Relaxed structures from a DFT study of an adatom of Ti on free-standing monolayer PdSe2 (pentagonal)

They can include metastable forms and reference structures, such as a clean host or a free molecule. Learned potentials proposed many of the starting structures, and made any amorphous part.

A slab (Pd24Se48Ti, charge -1, net moment 1 μB), relaxed in rev-vdW-DF2:
73
Lattice="17.0348 11.7633 0 -17.0348 11.7633 0 0 0 18" pbc="T T F"
Se -0.55 1.811 7.18
Se -2.876 4.316 8.296
Se -6.93 7.265 8.407
Se -1.191 7.28 8.373
Se -8.535 10.224 8.385
Se -2.829 10.254 8.363
Se -12.664 13.154 8.439
Se -6.917 13.199 8.397
Se 2.809 4.345 8.502
Se 14.429 10.472 8.538
Se -1.217 13.214 8.472
Se -8.516 16.146 8.469
Se -2.819 16.191 8.524
Se 4.406 7.284 8.567
Se 10.121 7.326 8.568
Se 2.815 10.22 8.57
Se 4.436 13.155 8.61
Se 2.831 16.1 8.564
Se 8.533 16.056 8.589
Se 4.426 19.036 8.553
Se -14.259 10.184 8.652
Se 8.492 10.227 8.663
Se -1.23 19.203 8.706
Se 10.146 13.088 8.794
Pd -0.571 3.628 8.931
Pd -3.428 6.586 9.064
Pd -6.299 9.525 9.124
Pd 5.032 3.624 9.229
Pd -0.636 9.524 9.201
Pd -9.141 12.468 9.154
Pd -3.454 12.486 9.164
Ti 15.809 12.584 9.18
Pd -6.292 15.426 9.224
Pd -9.126 6.57 9.256
Pd 2.177 6.569 9.306
Pd 7.883 6.586 9.307
Pd -11.979 9.518 9.272
Pd 2.193 12.461 9.331
Pd -0.621 15.439 9.303
Pd 5.024 9.509 9.371
Pd -14.823 12.456 9.384
Pd 7.858 12.458 9.436
Pd 5.055 15.402 9.351
Pd 10.771 15.392 9.353
Pd 2.219 18.334 9.369
Pd -3.455 18.408 9.38
Pd 10.71 9.525 9.462
Pd 13.457 12.481 9.6
Pd -0.532 21.381 9.635
Se -5.621 5.902 9.92
Se -4.065 8.823 9.866
Se -5.682 11.759 9.896
Se 1.529 2.943 10.007
Se -0.091 5.844 9.978
Se 5.659 5.84 10.048
Se -9.726 8.833 9.966
Se -11.362 11.779 9.954
Se -0.056 11.761 10.024
Se -9.758 14.689 9.952
Se -4.071 14.711 9.98
Se -3.958 3.048 10.082
Se 1.544 8.804 10.071
Se 1.589 14.704 10.097
Se 5.695 17.649 10.076
Se -5.685 17.651 10.065
Se -0.011 17.661 10.134
Se -4.054 20.639 10.143
Se 7.242 8.793 10.15
Se 5.627 11.744 10.171
Se 7.273 14.713 10.156
Se 1.688 20.533 10.285
Se 11.153 11.705 10.485
Se -16.704 11.677 10.82

A slab (Pd24Se48Ti, charge -2), relaxed in rev-vdW-DF2:
73
Lattice="17.0348 11.7633 0 -17.0348 11.7633 0 0 0 18" pbc="T T F"
Se -0.467 2.019 7.139
Se 14.728 10.58 8.26
Se -2.843 4.366 8.369
Se -1.171 7.326 8.581
Se 2.849 4.383 8.681
Se -6.932 7.264 8.664
Se -8.528 10.221 8.68
Se -2.829 10.272 8.652
Se -12.626 13.159 8.654
Se -6.908 13.187 8.702
Se 4.421 7.305 8.834
Se 10.106 7.291 8.844
Se -1.227 13.23 8.817
Se -8.501 16.144 8.766
Se 8.525 16.056 8.846
Se -14.247 10.175 8.913
Se 2.813 10.249 8.873
Se 8.459 10.227 8.872
Se 4.429 13.169 8.944
Se 2.829 16.112 8.921
Se -2.829 16.182 8.869
Se 4.421 19.038 8.879
Ti -1.17 0.811 9.029
Pd -0.541 3.702 9.002
Se 10.133 13.063 8.953
Se -1.302 19.203 8.981
Pd -3.41 6.591 9.238
Pd -6.292 9.512 9.41
Pd -9.138 12.462 9.443
Pd 5.042 3.632 9.465
Pd -9.115 6.567 9.542
Pd 2.185 6.585 9.53
Pd -0.635 9.542 9.477
Pd 13.528 12.424 9.515
Pd -14.81 12.477 9.54
Pd -3.462 12.482 9.496
Pd 10.795 15.361 9.489
Pd 7.868 6.58 9.589
Pd -11.973 9.522 9.566
Pd -6.291 15.416 9.552
Pd -0.624 15.45 9.645
Pd 5.021 9.52 9.662
Pd 10.669 9.499 9.659
Pd 2.188 12.478 9.67
Pd 7.864 12.455 9.686
Pd 5.063 15.41 9.681
Pd -3.502 18.388 9.716
Pd 2.205 18.355 9.689
Pd -0.532 21.414 9.75
Se -3.909 2.96 10.078
Se 1.515 2.963 10.114
Se -5.576 5.852 10.097
Se -4.054 8.799 10.124
Se -0.093 5.854 10.167
Se -5.688 11.74 10.206
Se -11.371 11.793 10.219
Se -9.764 14.686 10.229
Se 5.642 5.839 10.322
Se -9.719 8.831 10.261
Se 1.54 8.8 10.339
Se -4.076 14.7 10.333
Se -4.108 20.647 10.337
Se 7.246 8.801 10.408
Se -0.059 11.762 10.351
Se 7.301 14.709 10.436
Se -5.718 17.647 10.395
Se -0.037 17.696 10.428
Se 5.713 17.655 10.39
Se 5.648 11.745 10.473
Se 1.584 14.718 10.451
Se 11.266 11.686 10.572
Se 1.637 20.573 10.555
Se -16.793 11.782 10.861
